Relaxed structures from a DFT study of these cases:
- bulk polar (Pca21) HfO2; stress-free
- bulk rock-salt NbN; stress-free
- a shorted capacitor of polar (Pca21) HfO2 (001) between Nb-ended NbN(111) electrodes; 8 cation planes thick, rock-salt NbN strained to fit the film, abrupt single-domain model

They can include metastable forms, forms that only their symmetry keeps from distorting, and reference structures, such as a clean host or a free molecule. Many lattices were held, and may come from another functional. Learned potentials proposed many of the starting structures, and made any amorphous part.

A periodic stack of film and electrode (48 Hf, 30 N, 40 Nb and 96 O atoms), relaxed in r2SCAN+rVV10 with its third lattice vector free:
214
Lattice="5.2214 0 0 0 15.0354 0 2.3662 -4.6237 30.8975" pbc="T T T"
Hf 5.009 9.914 0.002
Hf 2.34 12.524 0.072
O 3.362 5.924 0.617
O 0.761 6.573 0.65
O 3.382 0.955 0.743
O 0.719 1.571 0.682
O 3.295 10.891 0.713
O 0.663 11.589 0.772
O 1.365 3.978 1.022
O 1.348 8.971 1.039
O 3.989 3.572 1.065
O 3.957 8.481 1.119
O 3.929 13.531 1.051
O 1.332 14.015 1.162
Hf 5.316 2.588 2.417
Hf 2.745 4.929 2.388
Hf 5.35 7.574 2.429
Hf 2.741 -0.066 2.456
Hf 2.72 9.9 2.451
Hf 5.317 12.61 2.487
O 1.866 1.619 3.112
O 4.486 5.89 3.102
O 1.887 6.615 3.107
O 4.46 10.897 3.143
O 1.866 11.629 3.128
O 4.493 0.894 3.158
O 3.769 3.55 3.632
O 1.164 3.962 3.616
O 1.166 8.963 3.644
O 3.789 8.54 3.669
O 3.775 13.574 3.661
O 1.171 13.984 3.691
Hf 2.385 2.586 4.938
Hf 5 4.911 4.934
Hf 4.997 -0.094 4.976
Hf 2.386 7.585 4.952
Hf 4.987 9.918 4.962
Hf 2.378 12.604 4.966
O 3.228 0.867 5.611
O 0.631 1.62 5.608
O 3.241 5.875 5.596
O 0.623 6.628 5.595
O 3.231 10.883 5.615
O 0.619 11.641 5.608
O 3.938 3.532 6.168
O 1.326 3.964 6.165
O 3.928 8.539 6.194
O 1.321 8.97 6.185
O 3.929 13.553 6.196
O 1.32 13.98 6.208
Hf 2.732 -0.109 7.475
Hf 5.342 2.581 7.456
Hf 2.734 4.91 7.452
Hf 5.344 7.598 7.465
Hf 2.73 9.918 7.473
Hf 5.341 12.604 7.478
O 4.5 0.854 8.104
O 1.887 1.62 8.101
O 4.501 5.868 8.093
O 1.889 6.634 8.098
O 4.497 10.874 8.107
O 1.886 11.646 8.109
O 1.189 -1.054 8.721
O 3.799 3.531 8.689
O 1.189 3.959 8.688
O 3.801 8.538 8.712
O 1.186 8.972 8.714
O 3.798 13.549 8.721
Hf 4.994 -0.117 9.985
Hf 2.393 2.576 9.96
Hf 5.004 4.913 9.958
Hf 2.384 7.604 9.979
Hf 4.987 9.921 9.989
Hf 2.376 12.601 9.994
O 3.228 0.846 10.609
O 5.838 1.624 10.591
O 3.227 5.863 10.587
O 5.839 6.642 10.604
O 3.207 10.859 10.594
O 5.817 11.663 10.597
O 3.922 -1.491 11.241
O 1.305 -1.047 11.241
O 3.938 3.53 11.199
O 1.327 3.959 11.199
O 3.917 8.534 11.234
O 1.312 8.978 11.236
Hf 2.742 -0.127 12.493
Hf 5.352 2.573 12.453
Hf 2.744 4.914 12.452
Hf 5.354 7.615 12.486
Hf 2.732 9.931 12.506
Hf 5.342 12.592 12.512
O 4.54 10.815 13.039
O 1.929 11.705 13.041
O 4.521 0.843 13.101
O 1.915 1.637 13.072
O 4.53 5.85 13.065
O 1.911 6.646 13.094
O 3.824 3.53 13.709
O 1.213 3.957 13.71
O 3.806 -1.496 13.769
O 1.209 -1.027 13.766
O 3.822 8.516 13.759
O 1.199 8.983 13.765
Hf 2.406 2.569 14.929
Hf 5.02 4.923 14.927
Hf 4.983 -0.107 15
Hf 2.378 7.591 14.991
Hf 4.943 9.908 15.006
Hf 2.325 12.614 15.012
O 3.124 10.803 15.394
O 5.725 11.723 15.385
O 3.219 0.846 15.563
O 5.879 1.621 15.57
O 3.264 5.859 15.551
O 5.831 6.646 15.559
O 3.957 3.526 16.246
O 3.839 -1.494 16.294
O 6.417 -0.99 16.347
O 1.345 3.96 16.256
O 3.818 8.473 16.335
O 6.466 8.98 16.297
Hf 5.251 -2.498 17.43
Hf 5.408 2.623 17.428
Hf 2.82 4.865 17.436
Hf 2.668 9.98 17.425
Hf 2.766 -0.153 17.506
Hf 5.38 7.639 17.498
O 4.583 10.632 17.672
O 1.95 11.869 17.659
O 4.301 1.082 17.977
O 1.681 6.391 17.991
O 4.314 6.076 18.308
O 1.704 1.413 18.383
Nb 4.522 10.501 19.794
Nb 1.89 11.979 19.761
Nb 1.669 2.951 20.009
Nb 4.332 4.469 19.976
Nb 1.669 5.965 20.041
Nb 4.372 1.442 20.052
Nb 4.354 -1.57 20.191
Nb 1.63 0.029 20.172
Nb 4.282 7.392 20.172
Nb 1.729 9.023 20.206
N 2.523 -1.573 21.235
N 2.586 4.415 21.239
N 2.742 10.587 21.164
N 5.268 -3.079 21.33
N 2.674 1.474 21.293
N 5.108 8.968 21.34
N 5.161 2.969 21.411
N 5.218 5.902 21.438
N 2.547 7.395 21.367
N 5.092 -0.039 21.492
Nb 3.354 -3.045 22.637
Nb 3.3 9.054 22.612
Nb 6.184 10.43 22.594
Nb 6.179 -1.517 22.697
Nb 3.264 -0.098 22.702
Nb 6.129 1.421 22.674
Nb 3.319 2.951 22.711
Nb 6.234 4.421 22.741
Nb 3.356 5.85 22.658
Nb 6.105 7.501 22.669
N 4.274 7.479 23.779
N 4.344 10.476 23.813
N 4.352 -1.533 23.912
N 4.326 1.4 23.921
N 4.37 4.398 23.902
N 6.821 -3.089 24.034
N 6.821 2.916 24.148
N 6.835 5.996 24.085
N 6.832 8.973 24.101
N 6.859 -0.041 24.203
Nb 2.676 7.489 25.239
Nb 4.946 -3.1 25.289
Nb 2.64 -1.64 25.308
Nb 2.627 4.473 25.31
Nb 4.949 5.978 25.251
Nb 4.961 8.953 25.257
Nb 2.64 10.488 25.299
Nb 5.042 -0.069 25.403
Nb 2.655 1.523 25.376
Nb 4.964 2.904 25.365
N 6.029 -1.691 26.592
N 5.944 7.471 26.607
N 5.972 10.45 26.637
N 3.272 -0.075 26.709
N 6.026 1.523 26.686
N 5.945 4.486 26.667
N 3.285 5.988 26.728
N 3.316 8.986 26.746
N 3.342 -3.121 26.812
N 3.298 3.049 26.833
Nb 4.301 -1.533 27.917
Nb 6.784 -0.086 27.886
Nb 4.222 1.483 27.935
Nb 6.789 8.949 27.949
Nb 6.827 -3.152 28.045
Nb 6.758 5.999 27.967
Nb 4.163 7.48 27.969
Nb 6.769 3.034 28.099
Nb 4.16 4.523 28.081
Nb 4.191 10.448 28.105
O 6.004 -1.529 29.3
O 3.298 6.049 29.304
O 5.872 7.523 29.267
O 5.966 10.324 29.322
O 5.898 4.545 29.431
O 3.354 8.915 29.459
Hf 4.782 2.889 30.74
Hf 7.419 0.389 30.769
Hf 7.439 10.371 30.831
Hf 4.778 -2.081 30.876
